Relaxed crystal structures

Hf4ZnN2 (Cmcm), relaxed in r2SCAN+rVV10:
{"group": "Cmcm", "cell": {"a": 3.294, "b": 11.008, "c": 11.381}, "sites": [["Hf", "4a", 0, 0, 0], ["Hf", "4c", 0, 0.4231, 0.25], ["Hf", "8f", 0, 0.262, 0.6073], ["Zn", "4c", 0, 0.1108, 0.25], ["N", "8f", 0, 0.3669, 0.0611]]}

HfZnAl2 (P4/mmm), relaxed in r2SCAN+rVV10:
{"group": "P4/mmm", "cell": {"a": 4.034, "c": 3.988}, "sites": [["Hf", "1a", 0, 0, 0], ["Zn", "1c", 0.5, 0.5, 0], ["Al", "2e", 0, 0.5, 0.5]]}

Hf5ZnSb3 (P63/mcm), relaxed in r2SCAN+rVV10:
{"group": "P6_3/mcm", "cell": {"a": 8.525, "c": 5.728}, "sites": [["Hf", "4d", "1/3", "2/3", 0], ["Hf", "6g", 0.2679, 0, 0.25], ["Zn", "2b", 0, 0, 0], ["Sb", "6g", 0.6137, 0, 0.25]]}

HfZn3 (P63/mmc), relaxed in r2SCAN+rVV10:
{"group": "P6_3/mmc", "cell": {"a": 5.758, "c": 4.304}, "sites": [["Hf", "2c", "1/3", "2/3", 0.25], ["Zn", "6h", 0.8421, 0.6842, 0.25]]}

HfZn3 (Cmcm), no spin, relaxed in r2SCAN+rVV10:
{"group": "Cmcm", "cell": {"a": 6.05, "b": 9.609, "c": 4.266}, "sites": [["Hf", "4c", 0, 0.1428, 0.25], ["Zn", "4c", 0, 0.6713, 0.25], ["Zn", "8g", 0.2148, 0.411, 0.25]]}

HfZn2Ga (P4/mmm), relaxed in r2SCAN+rVV10:
{"group": "P4/mmm", "cell": {"a": 3.943, "c": 4.065}, "sites": [["Hf", "1a", 0, 0, 0], ["Zn", "2e", 0, 0.5, 0.5], ["Ga", "1c", 0.5, 0.5, 0]]}

MgZn2N2 (P-3m1), relaxed in r2SCAN+rVV10:
{"group": "P-3m1", "cell": {"a": 3.302, "c": 5.701}, "sites": [["Mg", "1a", 0, 0, 0], ["Zn", "2d", "1/3", "2/3", 0.3485], ["N", "2d", "1/3", "2/3", 0.7667]]}

Ti3ZnN (Cmcm), relaxed in r2SCAN+rVV10:
{"group": "Cmcm", "cell": {"a": 3.058, "b": 10.593, "c": 8.272}, "sites": [["Ti", "4c", 0, 0.0389, 0.25], ["Ti", "8f", 0, 0.3742, 0.0419], ["Zn", "4c", 0, 0.7461, 0.25], ["N", "4a", 0, 0, 0]]}
